Relaxed structures: C2/m BaBiO3(111) on P42/mnm MgH2(100)

1 cell of BaBiO3(111) on 4 of MgH2(100), with [1-10] along [001]; the film is strained by +2.5% and −2.5% in the plane and +0.3% along its normal. The learned potential PET-MAD placed the film on the substrate, for up to three pairs of terminations. DFT then relaxed up to 6 Å on each side of the interface, with the rest of the substrate held and the rest of the film rigid, and the same atoms of each slab alone.

The interface (16 Ba, 16 Bi, 72 H, 36 Mg and 48 O atoms), relaxed in r2SCAN+rVV10:
188
Lattice="5.9754 0 0 0 8.9351 0 0 0 60.48" pbc="T T F"
H 1.49 0.658 7.783
H 4.478 0.658 7.783
H 1.49 5.125 7.783
H 4.478 5.125 7.783
Mg 2.985 0.104 8.749
Mg 5.973 0.104 8.749
Mg 2.985 4.572 8.749
Mg 5.973 4.572 8.749
H 1.492 3.487 9.582
H 4.479 3.487 9.582
H 1.492 7.955 9.582
H 4.479 7.955 9.582
H 0 1.291 10.21
H 2.988 1.291 10.21
H 0 5.758 10.21
H 2.988 5.758 10.21
Mg 1.496 2.234 11.022
Mg 4.483 2.234 11.022
Mg 1.496 6.702 11.022
Mg 4.483 6.702 11.022
H 0.002 3.107 11.891
H 2.989 3.107 11.891
H 0.002 7.575 11.891
H 2.989 7.575 11.891
H 1.495 0.877 12.392
H 4.482 0.877 12.392
H 1.495 5.345 12.392
H 4.482 5.345 12.392
Mg 0 0 13.242
Mg 2.988 0 13.242
Mg 0 4.468 13.242
Mg 2.988 4.468 13.242
H 1.494 3.596 14.114
H 4.481 3.596 14.114
H 1.494 8.063 14.114
H 4.481 8.063 14.114
H 0 1.362 14.604
H 2.988 1.362 14.604
H 0 5.829 14.604
H 2.988 5.829 14.604
Mg 1.494 2.234 15.476
Mg 4.481 2.234 15.476
Mg 1.494 6.701 15.476
Mg 4.481 6.701 15.476
H 0 3.106 16.348
H 2.988 3.106 16.348
H 0 7.573 16.348
H 2.988 7.573 16.348
H 1.494 0.872 16.838
H 4.481 0.872 16.838
H 1.494 5.34 16.838
H 4.481 5.34 16.838
Mg 0 0 17.71
Mg 2.988 0 17.71
Mg 0 4.468 17.71
Mg 2.988 4.468 17.71
H 1.494 3.596 18.582
H 4.481 3.596 18.582
H 1.494 8.063 18.582
H 4.481 8.063 18.582
H 0 1.362 19.072
H 2.988 1.362 19.072
H 0 5.829 19.072
H 2.988 5.829 19.072
Mg 1.494 2.234 19.944
Mg 4.481 2.234 19.944
Mg 1.494 6.701 19.944
Mg 4.481 6.701 19.944
H 0 3.106 20.816
H 2.988 3.106 20.816
H 0 7.573 20.816
H 2.988 7.573 20.816
H 1.494 0.872 21.305
H 4.481 0.872 21.305
H 1.494 5.34 21.305
H 4.481 5.34 21.305
Mg 0.001 4.485 22.166
Mg 2.988 4.474 22.166
Mg 0 8.904 22.185
Mg 2.986 8.914 22.195
H 1.488 3.611 22.988
H 4.49 3.604 22.965
H 1.492 8.012 23.099
H 4.481 8.017 23.101
H 0 1.355 23.483
H 2.981 1.376 23.476
H 0.001 5.788 23.626
H 2.991 5.775 23.634
Mg 1.471 2.29 24.333
Mg 4.506 2.271 24.285
Mg 1.492 6.638 24.521
Mg 4.479 6.634 24.518
H 3.023 3.162 25.026
H 5.958 3.179 25.216
H 2.982 7.58 25.38
H 5.951 7.569 25.376
H 1.46 0.902 25.597
H 4.4 0.977 25.681
H 1.592 5.377 25.999
H 4.499 5.402 26.041
Mg 5.899 0.137 26.498
Mg 2.886 0.099 26.569
Mg 3.088 4.131 26.56
Mg 0.123 4.427 27.02
O 1.635 3.169 27.482
H 4.523 3.36 27.522
H 1.328 8.601 27.657
H 4.399 8.648 27.719
H 1.835 3.069 28.441
O 0.178 5.331 28.811
Bi 2.104 5.371 29.809
Bi 2.223 0.805 29.979
Ba 5.173 3.231 30.119
Ba 5.238 7.417 30.059
O 2.142 3.105 30.195
O 2.034 7.531 30.323
O 0.292 0.872 30.761
O 4.033 5.386 31.341
O 1.012 5.271 31.698
O 3.297 0.81 31.806
O 5.196 3.133 32.888
Ba 2.277 3.152 32.939
Bi 5.248 0.865 32.988
Bi 5.271 5.289 33.007
Ba 2.289 7.481 32.992
O 5.405 7.413 33.111
O 3.552 5.301 34.175
O 1.127 1.101 34.323
O 0.475 5.042 34.729
O 4.029 0.838 34.875
O 2.121 7.635 35.828
Ba 5.277 7.548 36.028
Bi 2.286 0.82 36.067
Ba 5.269 3.027 36.104
Bi 2.286 5.287 36.067
O 2.451 2.94 36.303
O 0.543 0.801 37.261
O 4.093 5.537 37.409
O 3.442 0.543 37.815
O 1.02 5.274 37.961
O 5.087 3.136 38.914
Ba 2.268 3.048 39.115
Bi 5.252 0.788 39.153
Bi 5.252 5.255 39.153
Ba 2.26 7.463 39.19
O 5.417 7.376 39.389
O 3.509 5.237 40.347
O 1.084 1.037 40.495
O 0.433 4.979 40.901
O 3.987 0.775 41.047
O 2.078 7.572 42
Bi 2.243 0.756 42.239
Bi 2.243 5.223 42.239
Ba 5.234 7.484 42.201
Ba 5.227 2.964 42.276
O 2.408 2.876 42.475
O 0.5 0.738 43.433
O 4.051 5.473 43.581
O 3.399 0.479 43.987
O 0.978 5.21 44.133
O 5.045 3.072 45.086
Bi 5.21 0.724 45.325
Ba 2.225 2.985 45.287
Bi 5.209 5.192 45.325
Ba 2.218 7.399 45.363
O 5.374 7.312 45.561
O 3.466 5.174 46.519
O 1.042 0.974 46.667
O 0.39 4.915 47.073
O 3.944 0.711 47.219
O 2.106 7.511 48.229
Bi 2.214 0.701 48.385
Ba 5.205 2.854 48.41
Ba 5.192 7.454 48.398
Bi 2.245 5.133 48.468
O 2.315 2.836 48.597
O 0.454 0.68 49.571
O 4.277 5.204 49.579
O 3.469 0.519 50.041
O 1.248 5.138 50.715
O 5.173 2.812 51.121
O 5.328 7.444 51.197
Bi 5.275 5.173 51.411
Bi 5.252 0.677 51.469
Ba 2.331 2.621 51.516
Ba 2.29 7.662 51.621
O 1.006 0.706 52.479
O 3.712 0.66 52.738

The strained slab of C2/m BaBiO3(111) alone (16 Ba, 16 Bi and 48 O atoms), relaxed in r2SCAN+rVV10:
80
Lattice="5.9754 0 0 0 8.9351 0 0 0 38.4" pbc="T T F"
O 3.78 5.324 7.149
O 0.513 5.299 7.421
Ba 5.207 7.262 8.329
Ba 5.182 3.376 8.416
Bi 2.247 5.321 8.413
Bi 2.228 0.835 8.489
O 2.203 7.485 8.713
O 2.29 3.175 8.777
O 0.281 0.852 9.163
O 4.002 5.435 9.87
O 3.228 0.808 10.316
O 1.048 5.323 10.316
O 5.196 3.144 11.317
Bi 5.242 0.868 11.443
Ba 2.281 3.155 11.489
Bi 5.279 5.294 11.52
Ba 2.29 7.482 11.499
O 5.381 7.425 11.653
O 3.553 5.29 12.679
O 1.128 1.09 12.827
O 0.476 5.031 13.232
O 4.03 0.827 13.379
O 2.122 7.624 14.332
Ba 5.278 7.537 14.532
Bi 2.287 0.809 14.571
Ba 5.27 3.016 14.608
Bi 2.287 5.276 14.571
O 2.451 2.929 14.807
O 0.543 0.791 15.765
O 4.094 5.526 15.913
O 3.443 0.532 16.319
O 1.021 5.263 16.465
O 5.088 3.125 17.418
Ba 2.268 3.037 17.618
Bi 5.253 0.777 17.657
Bi 5.253 5.245 17.657
Ba 2.261 7.452 17.694
O 5.418 7.365 17.893
O 3.51 5.226 18.851
O 1.085 1.026 18.999
O 0.434 4.968 19.405
O 3.987 0.764 19.551
O 2.079 7.561 20.504
Bi 2.244 0.745 20.743
Bi 2.244 5.213 20.743
Ba 5.235 7.473 20.704
Ba 5.228 2.953 20.78
O 2.409 2.865 20.979
O 0.501 0.727 21.937
O 4.052 5.462 22.085
O 3.4 0.469 22.491
O 0.979 5.199 22.637
O 5.046 3.062 23.59
Bi 5.21 0.713 23.829
Ba 2.226 2.974 23.791
Bi 5.21 5.181 23.829
Ba 2.219 7.389 23.866
O 5.375 7.301 24.065
O 3.467 5.163 25.023
O 1.042 0.963 25.171
O 0.391 4.904 25.577
O 3.945 0.7 25.723
O 2.107 7.5 26.733
Bi 2.215 0.69 26.889
Ba 5.206 2.843 26.914
Ba 5.193 7.443 26.902
Bi 2.246 5.122 26.972
O 2.316 2.825 27.101
O 0.455 0.669 28.075
O 4.278 5.193 28.083
O 3.47 0.508 28.545
O 1.249 5.127 29.219
O 5.173 2.801 29.625
O 5.329 7.433 29.701
Bi 5.276 5.162 29.915
Bi 5.253 0.666 29.973
Ba 2.332 2.61 30.019
Ba 2.291 7.651 30.125
O 1.007 0.696 30.983
O 3.713 0.65 31.242

The interface (16 Ba, 16 Bi, 72 H, 36 Mg and 48 O atoms), relaxed in r2SCAN+rVV10:
188
Lattice="5.9754 0 0 0 8.9351 0 0 0 57.6" pbc="T T F"
H 1.49 0.658 6.536
H 4.478 0.658 6.536
H 1.49 5.125 6.536
H 4.478 5.125 6.536
Mg 2.985 0.104 7.503
Mg 5.973 0.104 7.503
Mg 2.985 4.572 7.503
Mg 5.973 4.572 7.503
H 1.492 3.487 8.336
H 4.479 3.487 8.336
H 1.492 7.955 8.336
H 4.479 7.955 8.336
H 0 1.291 8.964
H 2.988 1.291 8.964
H 0 5.758 8.964
H 2.988 5.758 8.964
Mg 1.496 2.234 9.775
Mg 4.483 2.234 9.775
Mg 1.496 6.702 9.775
Mg 4.483 6.702 9.775
H 0.002 3.107 10.645
H 2.989 3.107 10.645
H 0.002 7.575 10.645
H 2.989 7.575 10.645
H 1.495 0.877 11.145
H 4.482 0.877 11.145
H 1.495 5.345 11.145
H 4.482 5.345 11.145
Mg 0 0 11.996
Mg 2.988 0 11.996
Mg 0 4.468 11.996
Mg 2.988 4.468 11.996
H 1.494 3.596 12.868
H 4.481 3.596 12.868
H 1.494 8.063 12.868
H 4.481 8.063 12.868
H 0 1.362 13.357
H 2.988 1.362 13.357
H 0 5.829 13.357
H 2.988 5.829 13.357
Mg 1.494 2.234 14.229
Mg 4.481 2.234 14.229
Mg 1.494 6.701 14.229
Mg 4.481 6.701 14.229
H 0 3.106 15.101
H 2.988 3.106 15.101
H 0 7.573 15.101
H 2.988 7.573 15.101
H 1.494 0.872 15.591
H 4.481 0.872 15.591
H 1.494 5.34 15.591
H 4.481 5.34 15.591
Mg 0 0 16.463
Mg 2.988 0 16.463
Mg 0 4.468 16.463
Mg 2.988 4.468 16.463
H 1.494 3.596 17.335
H 4.481 3.596 17.335
H 1.494 8.063 17.335
H 4.481 8.063 17.335
H 0 1.362 17.825
H 2.988 1.362 17.825
H 0 5.829 17.825
H 2.988 5.829 17.825
Mg 1.494 2.234 18.697
Mg 4.481 2.234 18.697
Mg 1.494 6.701 18.697
Mg 4.481 6.701 18.697
H 0 3.106 19.569
H 2.988 3.106 19.569
H 0 7.573 19.569
H 2.988 7.573 19.569
H 1.494 0.872 20.059
H 4.481 0.872 20.059
H 1.494 5.34 20.059
H 4.481 5.34 20.059
Mg 2.986 4.467 20.924
Mg 5.974 4.481 20.926
Mg 2.991 8.92 20.934
Mg 5.974 8.904 20.932
H 1.482 3.559 21.727
H 4.488 3.571 21.737
H 1.503 8.024 21.78
H 4.474 8.024 21.801
H 0 1.296 22.323
H 2.995 1.319 22.301
H 2.994 5.791 22.35
H 5.957 5.805 22.331
Mg 1.48 2.221 23.098
Mg 4.496 2.293 23.125
Mg 1.501 6.681 23.177
Mg 4.471 6.717 23.252
H 2.936 3.17 23.765
H 0.053 7.66 23.907
H 0.033 3.177 23.961
H 2.946 7.66 24.085
H 4.514 1.005 24.503
H 1.581 0.883 24.648
H 4.398 5.4 24.64
H 1.445 5.506 24.701
Mg 5.96 0.051 25.199
Mg 2.899 4.284 25.204
Mg 3.177 0.128 25.494
Mg 5.834 4.387 25.611
H 4.29 3.245 25.925
H 4.661 7.921 25.968
H 1.519 3.555 26.178
H 0.316 0.716 26.972
O 3.12 0.611 27.356
O 5.484 5.064 27.428
Bi 1.363 4.996 28.459
Bi 1.455 0.606 28.587
Ba 4.398 2.775 28.587
Ba 4.415 7.248 28.58
O 1.468 7.409 28.665
O 1.323 2.743 28.849
O 5.617 0.537 29.629
O 3.348 4.947 29.883
O 2.613 0.648 30.327
O 0.357 5.102 30.343
O 4.437 7.224 31.446
Ba 1.539 7.242 31.544
Bi 4.515 0.558 31.604
Ba 1.537 2.86 31.604
Bi 4.521 5.075 31.583
O 4.672 2.948 31.723
O 2.786 5.065 32.773
O 0.361 0.33 32.921
O 5.685 5.323 33.327
O 3.263 0.593 33.473
O 1.355 2.731 34.426
Ba 4.51 2.818 34.627
Bi 1.519 0.611 34.665
Bi 1.52 5.079 34.665
Ba 4.503 7.338 34.703
O 1.684 7.426 34.901
O 5.752 0.629 35.859
O 3.327 4.829 36.007
O 2.676 0.888 36.413
O 0.254 5.092 36.559
O 4.321 7.23 37.512
Ba 1.501 7.317 37.713
Bi 4.486 0.643 37.752
Ba 1.494 2.903 37.789
Bi 4.486 5.11 37.752
O 4.651 2.99 37.987
O 2.743 5.128 38.946
O 0.318 0.393 39.093
O 5.642 5.387 39.499
O 3.22 0.656 39.645
O 1.312 2.794 40.598
Bi 1.477 0.674 40.838
Ba 4.468 2.882 40.799
Bi 1.477 5.142 40.838
Ba 4.46 7.402 40.875
O 1.642 7.489 41.073
O 5.709 0.693 42.032
O 3.284 4.893 42.179
O 2.633 0.951 42.585
O 0.211 5.155 42.732
O 4.278 7.293 43.684
Bi 4.443 0.707 43.924
Bi 4.443 5.174 43.924
Ba 1.459 7.381 43.885
Ba 1.451 2.966 43.961
O 4.608 3.053 44.159
O 2.7 5.192 45.118
O 0.275 0.457 45.266
O 5.599 5.45 45.671
O 3.178 0.72 45.818
O 1.315 2.85 46.818
Bi 1.453 0.724 47.022
Ba 4.439 2.868 46.98
Bi 1.464 5.218 46.993
Ba 4.449 7.527 46.994
O 1.55 7.512 47.176
O 3.498 5.132 48.086
O 5.61 0.734 48.189
O 2.67 0.887 48.668
O 0.456 5.203 49.169
O 4.607 7.34 49.835
O 4.685 3.069 49.934
Bi 4.483 5.202 49.892
Ba 1.662 2.943 50.126
Ba 1.687 7.496 50.052
Bi 4.774 0.749 50.185
O 0.659 0.731 51.019
O 2.882 5.217 51.103

The strained slab of C2/m BaBiO3(111) alone (16 Ba, 16 Bi and 48 O atoms), relaxed in r2SCAN+rVV10:
80
Lattice="5.9754 0 0 0 8.9351 0 0 0 38.4" pbc="T T F"
O 3.076 0.574 7.402
O 5.296 5.049 7.494
Bi 1.189 5.031 8.311
Ba 4.295 2.841 8.418
Ba 4.276 7.221 8.467
Bi 1.478 0.581 8.603
O 1.296 2.72 8.604
O 1.358 7.376 8.689
O 5.517 0.578 9.328
O 3.272 4.918 9.841
O 0.342 5.046 10.298
O 2.482 0.645 10.404
O 4.42 7.223 11.334
Bi 4.489 0.562 11.512
Ba 1.514 2.908 11.515
Bi 4.503 5.064 11.479
Ba 1.508 7.19 11.497
O 4.641 2.929 11.667
O 2.781 5.062 12.682
O 0.357 0.327 12.829
O 5.68 5.32 13.235
O 3.259 0.589 13.382
O 1.351 2.727 14.334
Ba 4.506 2.815 14.535
Bi 1.515 0.608 14.574
Bi 1.516 5.076 14.574
Ba 4.499 7.335 14.611
O 1.68 7.423 14.809
O 5.748 0.626 15.768
O 3.323 4.826 15.916
O 2.671 0.885 16.321
O 0.25 5.089 16.468
O 4.317 7.227 17.42
Ba 1.497 7.314 17.621
Bi 4.482 0.64 17.66
Ba 1.49 2.9 17.697
Bi 4.482 5.107 17.66
O 4.646 2.987 17.895
O 2.739 5.125 18.854
O 0.314 0.39 19.002
O 5.638 5.384 19.407
O 3.216 0.653 19.554
O 1.308 2.791 20.506
Bi 1.473 0.671 20.746
Ba 4.463 2.879 20.707
Bi 1.473 5.139 20.746
Ba 4.456 7.399 20.783
O 1.638 7.486 20.982
O 5.705 0.689 21.94
O 3.28 4.89 22.088
O 2.629 0.948 22.494
O 0.207 5.152 22.64
O 4.274 7.29 23.593
Bi 4.439 0.703 23.832
Bi 4.439 5.171 23.832
Ba 1.454 7.378 23.793
Ba 1.447 2.963 23.869
O 4.604 3.05 24.068
O 2.696 5.189 25.026
O 0.271 0.454 25.174
O 5.595 5.447 25.58
O 3.174 0.716 25.726
O 1.31 2.847 26.726
Bi 1.449 0.721 26.93
Ba 4.435 2.865 26.888
Bi 1.459 5.215 26.901
Ba 4.444 7.524 26.902
O 1.545 7.509 27.084
O 3.494 5.129 27.994
O 5.606 0.731 28.097
O 2.666 0.884 28.576
O 0.452 5.2 29.077
O 4.603 7.337 29.743
O 4.681 3.066 29.843
Bi 4.479 5.198 29.8
Ba 1.658 2.94 30.034
Ba 1.682 7.493 29.961
Bi 4.77 0.746 30.094
O 0.655 0.728 30.927
O 2.878 5.214 31.011
